Relaxed structures: amorphous Si81B11Sr8 oxide

A learned potential made each cell by melting and quenching, and DFT then relaxed it at 0 K.

A cell of the glass, with its volume free (B4O65Si28Sr3), relaxed in r2SCAN+rVV10:
100
Lattice="11.3927 0 0 0 11.3927 0 0 0 11.3927" pbc="T T T"
Si 8.148 8.96 0.027
Si 3.29 6.41 0.11
O 0.705 10.936 0.448
Si 5.482 4.293 0.539
O 6.971 7.898 0.474
Si 2.334 10.822 0.532
Si 10.96 0.785 0.599
O 1.946 5.651 0.565
O 8.772 5.997 0.559
O 11.056 4.315 0.899
O 4.932 3.055 1.316
O 6.278 5.449 1.329
Si 7.441 6.551 1.292
O 3.772 7.402 1.273
O 8.963 9.351 1.359
O 0.291 1.893 1.643
O 7.452 0.076 1.969
O 10.242 0.081 1.994
O 2.805 10.667 2.035
Sr 5.199 0.788 2.212
Si 11.347 3.348 2.172
Si 8.808 10.748 2.252
O 7.782 6.884 2.831
O 1.278 3.919 2.882
Si 3.837 7.079 2.879
O 3.533 5.476 2.968
O 10.051 3.372 3.131
Sr 0.594 10.185 3.198
O 5.28 7.469 3.416
Si 2.389 4.646 3.76
O 2.754 7.859 3.777
O 9.187 10.261 3.808
Si 6.789 7.51 3.941
O 0.195 8.041 4.097
O 7.176 9.056 4.17
O 5.817 0.968 4.446
Si 9.325 3.146 4.546
O 3.171 3.451 4.543
B 8.474 9.362 4.523
O 8.376 1.864 4.61
O 1.624 5.696 4.736
Si 1.461 7.335 4.684
O 8.352 4.425 4.805
O 6.943 6.642 5.292
Si 7.06 1.219 5.355
O 9.042 8.632 5.514
O 10.548 2.98 5.643
O 2.761 1.119 5.775
Si 7.386 5.202 5.83
Si 2.95 2.702 5.938
O 1.821 10.418 6.137
B 2.941 11.2 6.147
O 7.752 0.003 6.218
O 5.938 4.502 6.186
O 1.712 7.772 6.263
B 5.618 3.218 6.509
O 4.141 10.652 6.506
O 6.54 2.248 6.581
O 1.668 3.451 6.652
O 4.255 3.04 6.893
Si 0.025 3.474 6.897
Si 9.646 8.752 6.983
Si 1.234 9.133 6.99
O 11.068 9.503 6.974
O 8.204 5.298 7.207
O 10.898 4.945 7.317
O 9.919 7.292 7.575
Si 7.738 10.915 7.753
Si 9.598 5.756 7.862
O 8.6 9.561 7.891
Si 4.652 10.418 8.027
O 11.283 2.53 8.206
O 6.209 10.591 8.157
O 1.686 9.013 8.544
O 4.25 8.996 8.707
O 3.787 0.133 8.831
O 8.308 0.595 8.822
Sr 3.472 4.51 8.831
O 2.347 2.277 9.223
O 9.335 5.559 9.437
Si 0.752 2.613 9.573
Si 2.898 8.724 9.576
O 4.783 2.354 9.837
Si 3.521 1.321 9.853
O 0.971 4.22 9.983
O 3.007 7.14 10.051
Si 8.097 0.428 10.441
B 6.058 2.455 10.445
O 9.129 8.101 10.423
O 0.205 1.653 10.648
O 6.776 1.353 10.743
O 6.444 3.746 10.687
Si 9.579 6.571 10.675
O 7.609 10.271 10.661
O 11.189 6.512 10.885
O 2.753 9.599 10.903
O 4.324 5.212 11.081
O 9.452 0.767 11.206
O 3.132 0.757 11.298
Si 0.57 5.16 11.289

A cell of the glass, with its volume free (B4O66Si29Sr2), relaxed in r2SCAN+rVV10:
101
Lattice="11.1858 0 0 0 11.1858 0 0 0 11.1858" pbc="T T T"
Si 4.64 1.583 0.035
O 6.796 7.195 0.009
O 6.703 9.852 0.116
B 11.136 10.011 0.212
Si 9.345 4.834 0.352
O 4.523 8.045 0.453
O 2.544 4.606 0.632
O 3.76 0.413 0.691
O 10.909 4.809 0.767
O 7.56 0.985 1.032
O 5.373 2.428 1.249
O 10.544 10.527 1.334
O 8.177 4.573 1.403
Si 1.159 4.939 1.519
Sr 5.388 5.339 1.497
O 2.563 9.527 1.639
O 1.437 0.829 1.901
Si 3.846 8.533 1.863
Si 2.79 11.141 1.903
Si 6.622 1.745 2.139
O 1.364 6.41 2.134
Si 11.163 0.363 2.458
O 5.063 9.423 2.469
O 1.216 3.83 2.698
O 3.534 7.206 2.714
B 8.022 4.195 2.796
O 10.206 1.569 2.926
O 7.251 2.955 2.924
O 6.102 0.617 3.177
O 3.545 0.078 3.341
O 7.176 5.336 3.275
O 9.252 4.032 3.492
Si 2.059 6.782 3.638
Si 5.042 10.652 3.564
O 0.335 10.647 3.74
Si 9.843 2.672 4.107
O 1.601 8.281 4.154
Si 1.107 4.137 4.307
O 4.922 4.669 4.295
O 0.881 5.745 4.428
Si 6.293 5.516 4.591
O 5.842 7.076 4.664
Si 0.744 9.513 4.753
O 0.002 3.13 4.9
O 7.884 8.576 4.874
O 5.507 9.829 4.877
O 2.536 3.754 4.976
O 3.116 6.352 4.974
O 9.032 10.879 5.186
O 8.889 2.031 5.26
Si 3.647 4.846 5.332
Si 6.314 8.489 5.285
O 10.577 8.785 5.339
Si 9.081 9.334 5.643
B 8.778 0.84 5.887
O 6.994 4.961 5.912
O 1.577 10.074 6.019
O 3.735 0.677 6.075
O 4.229 4.699 6.837
Sr 1.81 7.571 6.758
Si 2.861 10.861 6.829
O 6.084 8.384 6.893
O 8.445 0.714 7.212
O 8.769 9.096 7.214
O 3.645 9.446 7.341
Si 7.43 5.172 7.435
O 1.68 5.464 7.517
O 8.395 6.465 7.459
Si 4.818 8.509 7.885
O 8.162 3.842 7.96
O 4.067 7.054 7.971
O 2.059 0.141 8.227
Si 4.535 5.509 8.191
Si 8.921 7.808 8.151
O 6.152 5.486 8.4
O 10.596 10.762 8.412
O 10.525 4.698 8.516
O 10.478 7.618 8.489
Si 9.331 0.599 8.554
O 10.007 2.055 8.74
Si 0.871 5.11 8.799
Si 9.462 3.558 8.882
O 1.331 8.931 8.987
Si 0.918 10.544 9.015
O 5.393 8.84 9.343
O 8.146 8.072 9.55
O 1.505 3.819 9.582
O 3.933 4.997 9.612
Si 0.316 7.865 9.727
O 8.355 0.176 9.791
O 0.951 6.394 9.917
O 5.804 0.932 10.295
Si 2.89 3.976 10.349
O 3.687 2.589 10.436
O 9.055 3.706 10.43
B 8.033 7.152 10.562
O 0.729 10.842 10.613
O 9.036 6.3 10.846
Si 5.862 8.551 10.848
Si 7.147 0.178 10.867
O 10.924 8.679 11.023

A cell of the glass, with its volume free (B4O67Si29Sr3), relaxed in r2SCAN+rVV10:
103
Lattice="11.4803 0 0 0 11.4803 0 0 0 11.4803" pbc="T T T"
Sr 4.734 9.007 0.023
O 0.395 5.28 0.12
O 9.015 10.554 0.56
B 5.376 3.824 0.666
O 5.197 2.483 0.77
O 7.856 2.623 0.796
B 8.808 5.628 0.939
O 9.554 4.461 1.114
O 6.426 8.035 1.315
Si 0.956 8.614 1.353
Si 3.944 5.808 1.461
O 2.488 5.117 1.624
Si 0.931 5.544 1.624
O 5.049 4.649 1.718
O 11.167 9.526 1.65
Si 8.994 3.124 1.826
O 0.714 7.113 1.91
Si 9.639 9.97 1.928
O 10.031 1.883 2.027
O 8.416 6.339 1.998
O 2.384 9.1 2
O 4.008 7.088 2.399
Si 7.496 7.678 2.384
O 8.715 8.827 2.589
O 0.203 4.756 2.845
O 9.748 11.177 3.033
B 10.023 1.026 3.11
O 8.383 3.507 3.248
Si 3.313 8.343 3.15
O 4.458 9.298 3.662
O 6.89 7.324 3.881
O 4.79 0.289 4.116
O 6.27 2.437 4.272
O 2.392 7.767 4.315
O 10.287 1.517 4.356
O 11.262 8.68 4.449
Si 0.401 4.714 4.453
Si 7.451 3.458 4.562
O 6.887 10.155 4.589
Si 5.33 10.287 4.622
O 1.679 3.819 4.789
O 6.91 4.904 4.926
Si 5.103 1.598 4.981
Si 0.937 7.793 5.005
O 3.818 2.56 5.059
O 0.521 6.176 5.129
Si 7.265 6.464 5.214
Sr 8.995 9.307 5.196
O 10.642 4.029 5.273
Si 9.969 2.559 5.541
O 8.776 6.807 5.559
Si 2.441 2.823 5.793
O 8.405 2.855 5.756
O 1.605 1.441 6.026
O 4.744 10.192 6.183
O 5.498 1.211 6.513
O 0.129 10.762 6.538
O 6.379 6.747 6.595
O 1.219 8.211 6.596
O 10.619 1.838 6.839
Si 0.412 0.83 6.922
Sr 10.366 6.292 7.087
O 2.607 3.523 7.24
Si 0.161 9.275 7.221
Si 5.309 11.256 7.271
O 10.214 8.655 7.369
O 6.754 10.84 7.847
Si 6.866 6.901 8.129
O 7.403 8.377 8.377
O 4.175 11.47 8.433
O 0.794 0.736 8.492
O 8.142 5.867 8.458
Si 2.722 3.616 8.839
O 0.895 9.506 8.81
Si 7.281 9.863 9.055
O 3.788 4.756 9.221
O 5.747 6.485 9.234
O 1.285 4.117 9.409
O 10.391 5.144 9.406
O 0.9 6.777 9.37
O 8.84 10.304 9.371
O 3.131 2.196 9.494
O 3.233 8.288 9.602
Si 0.86 11.041 9.589
Si 3.543 0.643 9.749
O 8.29 3.6 9.815
Si 8.784 5.124 9.761
Si 1.706 8.171 9.765
Si 0.421 5.337 10.001
Si 4.852 5.526 10.145
O 6.369 9.955 10.31
O 2.283 11.227 10.296
O 9.088 1.211 10.428
O 6.471 1.68 10.358
O 11.085 11.05 10.549
Si 9.454 11.125 10.598
Si 7.934 2.29 10.69
O 5.731 4.384 10.925
O 4.499 0.6 11.053
O 8.52 5.979 11.109
B 5.429 1.587 11.237
O 1.121 8.58 11.224
O 4.108 6.316 11.381

A cell of the glass, with its volume free (B4O67Si29Sr3), relaxed in r2SCAN+rVV10:
103
Lattice="11.4713 0 0 0 11.4713 0 0 0 11.4713" pbc="T T T"
O 5.894 3.714 0.343
Si 9.22 3.122 0.381
O 9.322 4.715 0.717
O 6.764 1.231 0.759
Sr 10.897 9.178 0.763
O 10.792 11.445 0.753
Si 8.2 5.861 0.999
B 3.351 9.939 0.965
O 2.688 3.377 1.173
Si 5.75 9.054 1.397
B 5.917 4.312 1.574
O 4.549 10.143 1.614
O 8.674 2.312 1.695
O 2.186 9.811 1.69
B 7.651 1.381 1.802
O 6.916 5.263 1.786
O 8.874 7.105 1.813
O 5.086 7.647 1.837
O 3.294 5.771 2.23
O 7.144 9.233 2.207
Si 3.343 4.135 2.37
O 5.007 3.979 2.516
Si 8.206 8.188 2.843
O 7.453 0.659 2.935
Si 4.111 6.936 2.941
O 9.525 9.059 3.242
Si 2.187 9.336 3.255
O 2.943 7.943 3.431
O 0.595 9.215 3.549
O 2.605 3.881 3.814
O 7.516 7.356 3.994
O 5.026 6.528 4.226
O 2.958 10.37 4.205
Si 10.721 8.732 4.315
O 6.977 4.714 4.434
O 9.571 4.838 4.374
Si 7.665 1.003 4.502
O 8.436 2.416 4.557
O 10.821 7.159 4.554
Si 6.549 6.265 4.717
Si 8.326 3.956 4.958
Si 2.538 3.138 5.222
O 8.484 11.277 5.211
O 6.254 1.134 5.253
O 1.307 2.062 5.332
O 3.881 2.241 5.263
Si 10.329 5.854 5.396
O 10.431 9.537 5.671
Si 3.041 10.336 5.825
O 0.167 5.099 5.934
Si 4.883 1.281 6.052
O 10.738 0.644 6.172
Si 9.688 10.891 6.209
O 1.605 10.959 6.247
O 6.889 6.56 6.262
O 4.259 11.272 6.288
Si 0.834 0.918 6.358
O 3.273 8.823 6.379
O 2.444 4.166 6.501
O 8.366 4.083 6.569
O 9.395 6.337 6.631
Si 1.287 5.177 7.105
O 1.728 6.806 7.094
Si 7.791 5.505 7.188
Si 3.099 7.596 7.445
O 5.073 1.948 7.496
O 4.23 6.442 7.522
O 6.338 4.725 7.727
O 9.189 10.557 7.689
O 1.136 1.42 7.872
Si 5.068 5.38 8.432
O 0.721 4.953 8.574
O 8.206 6.048 8.715
Sr 10.569 7.145 8.73
Si 4.585 2.513 8.897
O 3.049 8.34 8.9
O 2.536 10.872 8.9
O 4.193 4.097 8.959
Si 1.948 0.874 9.143
O 7.069 8.304 9.106
O 5.07 10.105 9.2
Si 9.226 10.597 9.323
O 3.173 1.892 9.42
Si 3.52 9.753 9.524
O 9.999 0.503 9.742
O 5.635 6.199 9.726
Si 7.13 6.794 9.688
Si 6.492 9.63 9.84
O 7.64 10.753 9.776
O 5.714 1.995 9.909
O 9.916 9.277 9.92
O 1.027 1.053 10.447
Sr 1.764 3.789 10.578
O 8.105 2.898 10.687
O 2.619 6.073 10.808
B 1.641 6.837 10.803
O 0.557 7.509 10.803
Si 10.945 0.939 11.004
Si 6.608 2.439 11.138
O 7.805 6.645 11.127
O 3.237 9.74 11.105
O 10.648 2.555 11.343
O 6.159 9.104 11.327
